Relaxed structures: R-3m RbDyS2(0001) on P63/mmc MoTe2(0001)

6 cells of RbDyS2(0001) on 8 of MoTe2(0001), with [1-100] along [11-20]; the film is strained by +1.3% and +1.3% in the plane and −0.8% along its normal. The learned potential PET-MAD placed the film on the substrate, for up to three pairs of terminations. DFT then relaxed up to 6 Å on each side of the interface, with the rest of the substrate held and the rest of the film rigid, and the same atoms of each slab alone.

The interface (18 Dy, 32 Mo, 18 Rb, 36 S and 64 Te atoms), relaxed in r2SCAN+rVV10:
168
Lattice="7.0916 0 0 0 12.2831 0 0 0 64" pbc="T T F"
Te 1.768 1.024 6.83
Te 5.314 1.024 6.83
Te 3.541 4.094 6.83
Te 7.087 4.094 6.83
Te 1.768 7.165 6.83
Te 5.314 7.165 6.83
Te 3.541 10.236 6.83
Te 7.087 10.236 6.83
Mo 3.539 2.048 8.62
Mo 7.085 2.048 8.62
Mo 1.766 5.119 8.62
Mo 5.312 5.119 8.62
Mo 3.539 8.19 8.62
Mo 7.085 8.19 8.62
Mo 1.766 11.26 8.62
Mo 5.312 11.26 8.62
Te 1.767 1.024 10.414
Te 5.313 1.024 10.414
Te 3.54 4.094 10.414
Te 7.086 4.094 10.414
Te 1.767 7.165 10.414
Te 5.313 7.165 10.414
Te 3.54 10.236 10.414
Te 7.086 10.236 10.414
Te 0 2.047 13.892
Te 3.546 2.047 13.892
Te 1.773 5.118 13.892
Te 5.319 5.118 13.892
Te 0 8.189 13.892
Te 3.546 8.189 13.892
Te 1.773 11.259 13.892
Te 5.319 11.259 13.892
Mo 1.773 1.024 15.687
Mo 5.319 1.024 15.687
Mo 0 4.094 15.687
Mo 3.546 4.094 15.687
Mo 1.773 7.165 15.687
Mo 5.319 7.165 15.687
Mo 0 10.236 15.687
Mo 3.546 10.236 15.687
Te 0 2.047 17.482
Te 3.546 2.047 17.482
Te 1.773 5.118 17.482
Te 5.319 5.118 17.482
Te 0 8.189 17.482
Te 3.546 8.189 17.482
Te 1.773 11.259 17.482
Te 5.319 11.259 17.482
Te 1.773 1.024 21.011
Te 5.319 1.024 21.011
Te 0 4.094 21.011
Te 3.546 4.094 21.011
Te 1.773 7.165 21.011
Te 5.319 7.165 21.011
Te 0 10.236 21.011
Te 3.546 10.236 21.011
Mo 0 2.047 22.806
Mo 3.546 2.047 22.806
Mo 1.773 5.118 22.806
Mo 5.319 5.118 22.806
Mo 0 8.189 22.806
Mo 3.546 8.189 22.806
Mo 1.773 11.259 22.806
Mo 5.319 11.259 22.806
Te 1.773 1.024 24.602
Te 5.319 1.024 24.602
Te 0 4.094 24.602
Te 3.546 4.094 24.602
Te 1.773 7.165 24.602
Te 5.319 7.165 24.602
Te 0 10.236 24.602
Te 3.546 10.236 24.602
Te 3.55 2.043 28.078
Te 7.088 2.046 28.089
Te 1.786 5.124 28.082
Te 5.321 5.128 28.069
Te 3.553 8.202 28.083
Te 7.089 8.197 28.093
Te 1.778 11.26 28.102
Te 5.32 11.259 28.091
Mo 1.783 1.037 29.883
Mo 5.307 1.018 29.886
Mo 3.57 4.086 29.872
Mo 7.083 4.11 29.865
Mo 1.787 7.181 29.874
Mo 5.309 7.161 29.883
Mo 3.559 10.235 29.896
Mo 7.086 10.245 29.892
Te 7.084 2.066 31.646
Te 1.79 5.117 31.628
Te 3.549 2.055 31.682
Te 5.324 5.12 31.676
Te 0 8.179 31.659
Te 3.548 8.189 31.686
Te 1.778 11.271 31.67
Te 5.322 11.266 31.694
Rb 1.041 1.265 35.131
Rb 0.982 9.487 35.127
Rb 0.884 5.394 35.163
S 5.733 1.287 37.216
S 2.146 3.339 37.205
S 2.142 7.428 37.209
S 5.726 9.472 37.227
S 2.16 11.517 37.214
S 5.705 5.383 37.256
Dy 3.376 1.288 38.616
Dy 3.357 5.382 38.627
Dy 3.371 9.472 38.621
Dy 6.871 3.329 38.666
Dy 6.87 7.432 38.674
Dy 6.876 11.523 38.66
S 1.002 1.285 40.108
S 4.511 3.329 40.107
S 0.993 5.379 40.117
S 4.509 7.43 40.112
S 0.999 9.478 40.113
S 4.518 11.524 40.102
Rb 5.709 1.286 42.416
Rb 2.164 3.334 42.416
Rb 5.709 5.381 42.416
Rb 2.164 7.428 42.416
Rb 5.709 9.475 42.416
Rb 2.164 11.522 42.416
S 3.345 1.286 44.74
S 6.891 3.334 44.74
S 3.345 5.381 44.74
S 6.891 7.428 44.74
S 3.345 9.475 44.74
S 6.891 11.522 44.74
Dy 0.982 1.286 46.191
Dy 4.528 3.334 46.191
Dy 0.982 5.381 46.191
Dy 4.528 7.428 46.191
Dy 0.982 9.475 46.191
Dy 4.528 11.522 46.191
S 5.709 1.286 47.643
S 2.163 3.333 47.643
S 5.709 5.38 47.643
S 2.163 7.427 47.643
S 5.709 9.475 47.643
S 2.163 11.522 47.643
Rb 3.345 1.286 49.967
Rb 6.891 3.334 49.967
Rb 3.345 5.381 49.967
Rb 6.891 7.428 49.967
Rb 3.345 9.475 49.967
Rb 6.891 11.522 49.967
S 0.961 1.286 52.266
S 4.543 3.334 52.266
S 0.961 5.38 52.266
S 4.543 7.428 52.266
S 0.961 9.475 52.266
S 4.543 11.522 52.266
Dy 2.182 3.33 53.709
Dy 2.182 7.425 53.709
Dy 2.182 11.519 53.709
Dy 5.685 1.281 53.755
Dy 5.685 5.375 53.755
Dy 5.685 9.47 53.755
S 3.335 1.286 55.169
S 6.903 3.332 55.194
S 3.335 5.38 55.169
S 6.903 7.426 55.194
S 3.335 9.474 55.169
S 6.903 11.521 55.194
Rb 1.002 1.282 57.226
Rb 1.002 5.377 57.226
Rb 1.002 9.471 57.226

The strained slab of R-3m RbDyS2(0001) alone (18 Dy, 18 Rb and 36 S atoms), relaxed in r2SCAN+rVV10:
72
Lattice="7.0916 0 0 0 12.2831 0 0 0 35.84" pbc="T T F"
Rb 0.956 1.287 6.934
Rb 0.956 5.382 6.934
Rb 0.956 9.476 6.934
S 5.716 1.288 8.937
S 2.153 3.335 8.909
S 5.716 5.382 8.937
S 2.153 7.429 8.909
S 5.716 9.476 8.937
S 2.153 11.524 8.909
Dy 3.372 1.287 10.351
Dy 6.867 3.335 10.395
Dy 3.372 5.382 10.351
Dy 6.867 7.429 10.395
Dy 3.372 9.476 10.351
Dy 6.867 11.523 10.395
S 0.999 1.288 11.824
S 4.51 3.335 11.823
S 0.999 5.382 11.824
S 4.51 7.429 11.823
S 0.999 9.476 11.824
S 4.51 11.524 11.823
Rb 5.71 1.288 14.145
Rb 2.164 3.335 14.145
Rb 5.71 5.382 14.145
Rb 2.164 7.43 14.145
Rb 5.71 9.477 14.145
Rb 2.164 11.524 14.145
S 3.346 1.288 16.469
S 6.891 3.335 16.469
S 3.346 5.382 16.469
S 6.891 7.43 16.469
S 3.346 9.477 16.469
S 6.891 11.524 16.469
Dy 0.983 1.288 17.92
Dy 4.529 3.335 17.92
Dy 0.983 5.383 17.92
Dy 4.529 7.43 17.92
Dy 0.983 9.477 17.92
Dy 4.529 11.524 17.92
S 5.71 1.287 19.372
S 2.164 3.335 19.372
S 5.71 5.382 19.372
S 2.164 7.429 19.372
S 5.71 9.476 19.372
S 2.164 11.523 19.372
Rb 3.346 1.288 21.696
Rb 6.892 3.335 21.696
Rb 3.346 5.382 21.696
Rb 6.892 7.43 21.696
Rb 3.346 9.477 21.696
Rb 6.892 11.524 21.696
S 0.962 1.288 23.995
S 4.543 3.335 23.995
S 0.962 5.382 23.995
S 4.543 7.43 23.995
S 0.962 9.476 23.995
S 4.543 11.524 23.995
Dy 2.183 3.332 25.438
Dy 2.183 7.426 25.438
Dy 2.183 11.521 25.438
Dy 5.685 1.283 25.484
Dy 5.685 5.377 25.484
Dy 5.685 9.471 25.484
S 3.336 1.287 26.898
S 6.904 3.333 26.923
S 3.336 5.381 26.898
S 6.904 7.428 26.923
S 3.336 9.476 26.898
S 6.904 11.522 26.923
Rb 1.003 1.284 28.955
Rb 1.003 5.378 28.955
Rb 1.003 9.473 28.955
